Relaxed surfaces of Hf3Sc2N5 (C2/m)

Miller indices refer to the conventional cell with roughly a = 10.6 Å, b = 3.2 Å, c = 7.8 Å, beta = 119.5°. A slab's termination, or an adsorbate's site, needn't be the most stable one. Unless it was free, the lattice is the bulk crystal's, which may come from another functional.

A (31-2) slab (12 Hf, 20 N and 8 Sc atoms), relaxed in RPBE:
40
Lattice="7.203 0 0 -0.0006 7.2108 0 0 0 21.8669" pbc="T T F"
N 2.164 0.694 7.501
N 6.455 2.126 7.505
N 3.601 3.608 7.506
N 0.744 5.093 7.487
N 5.039 6.524 7.48
Hf 4.319 1.455 7.627
Sc 1.424 2.894 7.589
Sc 5.776 4.332 7.599
Hf 2.886 5.752 7.643
Hf 7.198 7.199 7.631
N 0.005 0.007 9.72
N 4.327 1.445 9.725
N 1.432 2.877 9.735
N 5.751 4.322 9.749
N 2.882 5.772 9.731
Hf 6.487 2.191 9.835
Hf 3.591 3.612 9.836
Sc 0.703 5.019 9.843
Hf 2.16 0.734 9.852
Sc 5.06 6.468 9.851
Sc 7.182 0.017 12.016
Sc 4.336 1.466 12.024
Hf 1.448 2.874 12.031
Hf 5.755 4.294 12.032
Hf 2.879 5.752 12.015
N 2.157 0.713 12.136
N 6.491 2.163 12.118
N 3.606 3.609 12.132
N 0.711 5.04 12.142
N 5.034 6.479 12.147
Hf 2.153 0.734 14.224
Hf 0.72 5.03 14.24
Hf 5.043 6.497 14.236
Sc 6.466 2.153 14.268
Sc 3.615 3.591 14.278
N 4.295 1.393 14.38
N 1.438 2.877 14.361
N 5.786 4.36 14.362
N 2.875 5.791 14.366
N -0.001 7.172 14.387

A (31-2) slab with H added as an adsorbate (1 H, 12 Hf, 20 N and 8 Sc atoms), relaxed in RPBE with the first 20 atoms held:
41
Lattice="7.203 0 0 -0.0006 7.2108 0 0 0 21.8669" pbc="T T F"
N 0.744 5.093 6.237
N 5.039 6.524 6.23
N 2.164 0.694 6.251
N 6.455 2.126 6.255
Sc 1.424 2.894 6.339
N 3.601 3.608 6.256
Sc 5.776 4.332 6.349
Hf 4.319 1.455 6.377
Hf 2.886 5.752 6.393
Hf 7.198 7.199 6.381
N 0.005 0.007 8.47
N 4.327 1.445 8.475
N 1.432 2.877 8.485
N 5.751 4.322 8.499
N 2.882 5.772 8.481
Hf 2.16 0.734 8.602
Hf 6.487 2.191 8.585
Hf 3.591 3.612 8.586
Sc 0.703 5.019 8.593
Sc 5.06 6.468 8.601
Sc 4.335 1.466 10.777
Hf 1.434 2.898 10.791
Hf 5.79 4.312 10.797
Hf 2.843 5.74 10.775
Sc 7.194 7.197 10.782
N 2.155 0.714 10.896
N 6.49 2.167 10.875
N 3.609 3.613 10.887
N 0.716 5.037 10.873
N 5.03 6.476 10.905
Hf 2.149 0.732 12.981
Sc 6.467 2.148 13.026
Sc 3.617 3.591 13.037
Hf 5.043 6.499 12.991
N 4.294 1.393 13.117
N 1.443 2.864 13.074
N 5.773 4.36 13.076
N 2.884 5.793 13.076
N 7.198 7.185 13.098
Hf 0.719 5.027 13.251
H 0.76 5.01 15.166
